Relaxed structures from a DFT study of N on O's site in amorphous InGaZnO4 of low density (5.24 g/cm³)

They can include metastable forms and reference structures, such as a clean host or a free molecule. Learned potentials proposed many of the starting structures, and made any amorphous part.

A periodic cell (Ga24In24NO95Zn24, charge -1), relaxed in r2SCAN:
168
Lattice="13.3354 0 0 0 13.3354 0 0 0 13.3354" pbc="T T T"
Ga 11.074 1.198 0.128
O 6.178 8.938 0.16
In 12.857 9.641 0.235
O 9.31 1.782 0.279
O 6.692 0.458 0.522
O 4.643 3.273 0.485
O 4.419 11.318 0.527
Ga 9.058 3.622 0.591
Ga 5.629 4.868 0.582
In 1.064 6.609 0.625
O 3.079 6.974 0.608
Zn 7.338 7.347 0.567
O 10.888 9.883 0.845
Zn 0.163 3.376 0.865
Zn 4.984 13.063 0.883
O 7.213 3.905 0.951
Zn 6.176 2.247 1.095
Ga 1.972 0.856 1.328
O 1.808 2.661 1.466
O 8.79 12.286 1.489
O 0.134 8.198 1.61
O 11.459 0.23 1.705
In 5.556 10.041 1.767
O 3.64 0.487 2.001
In 10.725 11.586 1.975
In 3.436 3.708 2.164
N 9.628 4.362 2.171
O 12.242 2.926 2.279
O 4.915 5.269 2.276
O 7.589 6.725 2.362
O 3.965 8.91 2.468
O 12.854 10.735 2.464
O 0.721 0.308 2.639
O 2.069 5.387 2.611
In 7.505 0.015 2.673
In 3.684 6.856 2.706
Zn 7.909 4.817 2.839
Ga 12.458 1.248 2.887
O 6.25 1.61 3.015
Ga 11.206 4.352 3.009
O 5.873 11.922 2.955
O 12.589 5.665 3.065
O 2.404 11.399 3.066
Ga 13.129 8.975 3.229
O 6.814 9.314 3.331
Ga 0.678 11.904 3.288
Ga 2.923 9.723 3.719
Ga 0.77 4.946 3.833
In 4.004 12.633 3.81
Ga 7.504 7.692 3.89
O 10.358 11.287 4.006
O 4.024 3.09 4.141
O 1.359 8.947 4.208
Ga 5.816 2.671 4.446
O 0.833 3.195 4.42
O 6.944 4.091 4.412
O 11.931 8.389 4.443
O 11.94 1.208 4.649
O 8.18 0.185 4.733
O 3.493 7.299 4.811
O 4.135 10.557 4.838
In 6.465 10.711 4.788
O 11.313 4.348 4.893
Zn 12.056 6.44 4.885
O 8.979 8.189 4.916
Zn 10.422 9.522 4.856
O 0.171 11.976 5.066
O 2.885 0.333 5.18
O 6.557 6.756 5.245
In 2.496 2.327 5.279
Ga 9.473 12.291 5.257
Zn 12.487 2.911 5.46
O 0.701 5.833 5.503
Zn 1.716 7.554 5.595
O 5.596 12.371 5.849
Ga 12.362 13.22 5.827
Ga 7.176 5.095 5.92
O 8.247 11.084 5.861
O 8.956 5.424 6.065
Ga 6.915 0.264 6.193
O 5.985 1.887 6.16
Zn 1.661 12.613 6.209
In 4.937 7.683 6.263
Ga 9.382 7.152 6.396
O 6.182 9.476 6.542
O 10.754 12.699 6.531
Zn 10.598 4.542 6.707
O 11.184 6.751 6.689
In 4.401 10.759 6.934
O 10.408 9.593 6.967
O 0.265 0.42 7.08
O 1.859 2.878 7.138
Zn 0.778 4.592 7.068
O 0.891 8.243 7.208
O 12.386 3.56 7.326
In 8.173 9.748 7.423
O 3.629 8.861 7.491
O 6.934 4.318 7.585
In 12.135 8.399 7.591
O 2.51 11.625 7.58
O 7.731 0.073 7.83
O 8.377 7.741 7.835
Zn 11.13 11.26 7.767
O 5.179 6.429 7.906
Zn 1.39 10.072 8.001
Ga 1 1.635 8.239
In 5.805 2.457 8.279
O 9.911 3.609 8.31
O 12.781 10.355 8.319
O 1.603 5.277 8.678
Ga 8.28 4.165 8.917
Zn 3.834 5.428 8.999
In 6.861 6.855 8.986
O 4.814 11.064 8.978
O 5.196 0.553 9.109
In 8.916 1.171 9.14
Ga 11.646 3.072 9.061
In 1.462 7.333 9.102
O 4.383 3.623 9.186
O 2.356 1.053 9.341
O 7.977 10.714 9.251
In 3.428 12.688 9.266
O 12.723 7.528 9.44
O 7.507 2.6 9.54
In 6.506 12.305 9.534
O 10.847 1.431 9.583
O 13.32 2.229 9.631
In 4.146 8.862 9.581
O 10.789 11.771 9.63
O 1.945 9.369 9.751
O 8.16 5.643 9.983
O 3.307 6.954 10.033
Zn 3.099 2.682 10.143
Zn 0.726 4.26 10.104
O 6.159 8.425 10.105
O 12.133 4.474 10.209
Zn 12.497 10.729 10.236
Ga 9.207 11.483 10.417
Zn 11.664 0.054 10.637
O 8.251 13.125 10.674
O 0.006 12.418 10.751
Ga 12.297 7.727 11.187
O 3.067 12.078 11.26
O 1.847 3.345 11.363
O 6.031 11.342 11.435
Zn 9.117 6.218 11.607
In 7.089 9.489 11.638
O 11.756 9.494 11.566
Zn 0.599 1.916 11.67
Zn 1.892 9.17 11.697
O 3.867 9.223 11.767
O 11.031 6.695 11.921
O 8.803 10.748 12.032
Ga 1.345 12.259 11.987
Ga 4.346 10.999 12.079
In 11.594 4.644 12.187
O 0.54 7.838 12.216
O 9.548 4.421 12.337
O 10.654 13.134 12.326
O 8.505 7.943 12.358
Zn 9.963 9.236 12.645
O 12.299 2.415 12.756
Zn 4.507 7.659 12.839
O 1.145 10.634 12.808
O 5.925 6.306 12.895
In 8.532 13.163 12.87
O 1.343 0.489 12.953
O 13.279 5.033 13.334

A periodic cell (Ga24In24NO95Zn24, charge -1), relaxed in HSE06:
168
Lattice="13.3354 0 0 0 13.3354 0 0 0 13.3354" pbc="T T T"
O 13.26 5.039 0.032
Ga 11.072 1.219 0.138
O 6.181 8.937 0.186
O 9.317 1.827 0.275
In 12.816 9.782 0.272
O 6.662 0.498 0.502
O 4.624 3.293 0.518
In 1.059 6.641 0.513
O 4.454 11.305 0.518
Ga 9.054 3.66 0.606
Ga 5.609 4.88 0.606
Zn 7.33 7.331 0.587
O 3.052 6.989 0.65
O 10.843 9.955 0.828
Zn 0.158 3.385 0.901
O 7.206 3.934 0.945
Zn 4.968 13.068 0.852
Zn 6.173 2.28 1.106
Ga 1.962 0.863 1.327
O 1.811 2.662 1.487
O 0.07 8.205 1.481
O 8.736 12.351 1.468
O 11.431 0.233 1.709
In 5.557 10.038 1.783
O 3.621 0.457 1.986
In 10.64 11.626 1.962
In 3.429 3.719 2.195
N 9.62 4.357 2.197
O 12.23 2.913 2.299
O 4.899 5.289 2.29
O 7.595 6.74 2.389
O 12.861 10.714 2.429
O 3.995 8.896 2.497
O 0.695 0.284 2.608
In 7.461 0.027 2.688
O 2.093 5.361 2.68
In 3.655 6.85 2.739
Ga 12.445 1.233 2.89
Zn 7.906 4.83 2.861
O 6.258 1.639 3.02
Ga 11.196 4.34 3.03
O 5.851 11.932 2.972
O 12.583 5.641 3.096
Ga 13.132 8.928 3.148
O 2.384 11.368 3.051
O 6.822 9.339 3.343
Ga 0.664 11.886 3.268
Ga 2.924 9.708 3.719
In 3.96 12.614 3.778
Ga 0.768 4.935 3.859
Ga 7.506 7.712 3.906
O 10.344 11.296 3.979
O 1.37 8.858 4.106
O 4.022 3.079 4.155
O 6.94 4.097 4.437
O 11.928 8.382 4.364
Ga 5.816 2.676 4.466
O 0.83 3.188 4.451
O 11.945 1.186 4.65
O 8.17 0.179 4.731
O 3.509 7.312 4.838
Zn 10.441 9.517 4.831
O 4.102 10.584 4.844
In 6.453 10.726 4.794
O 11.282 4.322 4.909
Zn 12.055 6.446 4.884
O 8.986 8.192 4.924
O 0.184 11.969 5.047
O 2.882 0.337 5.147
Ga 9.476 12.296 5.244
In 2.497 2.325 5.289
O 6.57 6.762 5.255
Zn 12.471 2.898 5.464
O 0.695 5.829 5.518
Zn 1.713 7.545 5.592
O 8.251 11.088 5.834
Ga 12.376 13.202 5.821
Ga 7.174 5.1 5.941
O 5.617 12.346 5.896
O 8.942 5.449 6.15
Ga 6.917 0.262 6.202
O 5.965 1.867 6.163
Zn 1.677 12.612 6.197
In 4.959 7.679 6.277
Ga 9.395 7.177 6.413
O 6.191 9.477 6.521
O 10.768 12.675 6.51
Zn 10.584 4.525 6.721
O 11.196 6.786 6.673
O 10.432 9.6 6.944
In 4.412 10.753 6.939
O 0.277 0.408 7.067
O 1.856 2.862 7.139
Zn 0.769 4.582 7.082
O 0.904 8.259 7.206
O 12.374 3.546 7.336
In 8.181 9.773 7.391
O 3.679 8.858 7.502
O 6.94 4.25 7.567
In 12.152 8.413 7.587
O 2.525 11.624 7.573
O 7.727 0.133 7.843
O 8.405 7.794 7.85
Zn 11.127 11.259 7.781
O 5.265 6.416 7.896
Zn 1.393 10.079 8.01
Ga 0.999 1.62 8.237
In 5.82 2.437 8.287
O 9.903 3.598 8.333
O 12.783 10.358 8.331
O 1.587 5.29 8.681
Ga 8.265 4.165 8.909
Zn 3.89 5.427 8.981
In 6.901 6.914 8.998
O 4.811 11.071 8.978
O 5.199 0.548 9.135
Ga 11.642 3.054 9.07
In 1.463 7.333 9.117
In 8.899 1.192 9.171
O 4.387 3.606 9.161
O 7.981 10.79 9.172
O 2.36 1.033 9.327
In 3.436 12.681 9.263
O 12.719 7.545 9.412
In 6.496 12.302 9.541
O 10.83 1.418 9.587
O 13.316 2.207 9.623
O 7.5 2.613 9.574
In 4.154 8.866 9.584
O 1.969 9.366 9.739
O 10.782 11.745 9.652
O 8.165 5.655 9.958
O 3.336 6.958 9.974
Zn 3.115 2.66 10.132
Zn 0.731 4.256 10.095
O 6.172 8.454 10.113
O 12.137 4.441 10.23
Zn 12.495 10.723 10.246
Ga 9.18 11.479 10.406
Zn 11.632 0.036 10.652
O 8.241 13.124 10.7
O 13.322 12.413 10.791
Ga 12.344 7.711 11.175
O 1.857 3.335 11.343
O 3.076 12.065 11.257
O 6.04 11.315 11.426
Zn 9.132 6.21 11.592
O 11.839 9.469 11.62
Zn 0.605 1.922 11.674
Zn 1.889 9.167 11.684
In 7.085 9.461 11.679
O 3.871 9.214 11.77
O 11.054 6.704 11.894
O 0.67 7.678 12.022
O 8.818 10.644 11.961
Ga 1.359 12.259 11.983
Ga 4.359 10.984 12.072
In 11.608 4.66 12.191
O 10.616 13.163 12.344
O 9.576 4.441 12.36
O 8.502 7.901 12.388
Zn 9.98 9.185 12.633
O 12.314 2.411 12.777
O 1.143 10.626 12.795
O 1.367 0.482 12.949
O 5.897 6.311 12.916
Zn 4.488 7.661 12.873
In 8.508 13.277 12.87
